Relaxed point defects in MoTe2 (P21/m)

Each is one defect in a periodic cell, named by the atoms that it adds and removes. Nearby atoms may have rearranged, and its site needn't be the most stable one. Unless it was free, the lattice is the bulk crystal's, which may come from another functional.

One Mo vacancy (Mo15Te32), relaxed in r2SCAN+rVV10:
47
Lattice="6.3205 -6.9857 -0.0237 12.641 0 -0.0474 24.68 0 14.0706" pbc="T T T"
Mo 10.648 -6.114 0.081
Mo 16.962 -6.114 0.072
Mo 4.324 -2.617 0.126
Mo 10.644 -2.626 0.102
Te 13.137 -6.114 1.411
Te 19.453 -6.114 1.403
Te 13.136 -2.615 1.432
Te 6.815 -2.628 1.456
Te 16.33 -4.367 2.03
Te 16.32 -0.86 2.027
Te 9.999 -4.383 2.051
Te 10.009 -0.876 2.054
Te 19.15 -0.828 4.949
Te 12.829 -4.415 4.973
Te 19.184 -4.374 5.022
Te 12.863 -0.869 5.046
Te 15.976 -2.613 5.533
Te 22.296 -2.629 5.51
Te 16.008 -6.114 5.588
Te 22.046 -6.114 6.117
Mo 26.16 -6.114 6.901
Mo 26.142 -2.683 6.855
Mo 19.821 -2.559 6.879
Mo 17.563 -4.272 7.075
Mo 23.905 -4.269 7.125
Mo 17.585 -0.974 7.149
Mo 23.884 -0.971 7.051
Te 21.408 -4.339 8.374
Te 27.746 -4.337 8.445
Te 27.729 -0.904 8.35
Te 21.425 -0.906 8.469
Te 30.773 -6.114 8.9
Te 24.544 -6.114 9.036
Te 30.891 -2.644 9.048
Te 24.571 -2.599 9.072
Te 27.368 -6.114 12.036
Te 33.686 -6.114 12.004
Te 27.376 -2.611 12.038
Te 33.696 -2.632 12.015
Te 30.556 -4.371 12.634
Te 36.882 -4.363 12.609
Te 30.561 -0.88 12.633
Te 24.235 -0.872 12.657
Mo 39.372 -4.362 13.944
Mo 33.046 -4.374 13.969
Mo 26.725 -0.869 13.993
Mo 33.051 -0.881 13.968

One Te vacancy (Mo16Te31), relaxed in r2SCAN+rVV10:
47
Lattice="6.3205 -6.9857 -0.0237 12.641 0 -0.0474 24.68 0 14.0706" pbc="T T T"
Mo 10.605 -6.112 0.033
Mo 16.917 -6.112 0.039
Mo 4.281 -2.619 0.083
Mo 10.601 -2.62 0.06
Te 13.085 -6.112 1.392
Te 19.41 -6.112 1.364
Te 6.77 -2.626 1.419
Te 13.091 -2.613 1.395
Te 9.959 -4.381 2.002
Te 16.285 -4.362 1.995
Te 9.964 -0.878 2.019
Te 16.279 -0.859 1.978
Te 19.265 -4.425 4.974
Te 12.814 -4.333 4.992
Te 19.135 -0.906 4.968
Te 12.945 -0.815 4.998
Te 15.945 -6.112 5.555
Te 22.303 -2.71 5.551
Te 15.983 -2.53 5.575
Mo 26.074 -6.112 6.864
Mo 19.817 -2.661 6.923
Mo 26.138 -2.578 6.899
Mo 19.813 -6.112 6.998
Mo 17.531 -4.405 7.091
Mo 23.908 -4.233 7.148
Mo 23.851 -0.835 7.067
Mo 17.588 -1.007 7.172
Te 21.425 -4.391 8.443
Te 27.696 -4.366 8.395
Te 21.376 -0.873 8.419
Te 27.746 -0.849 8.419
Te 24.465 -6.112 9.012
Te 30.779 -6.112 9.03
Te 30.853 -2.69 9.048
Te 24.532 -2.549 9.071
Te 27.319 -6.112 12.007
Te 33.639 -6.112 11.961
Te 27.331 -2.621 12
Te 33.651 -2.618 11.977
Te 30.509 -4.369 12.599
Te 36.842 -4.36 12.57
Te 24.189 -0.87 12.623
Te 30.521 -0.88 12.594
Mo 33.002 -4.37 13.923
Mo 39.325 -4.362 13.914
Mo 26.681 -0.869 13.947
Mo 33.005 -0.877 13.937
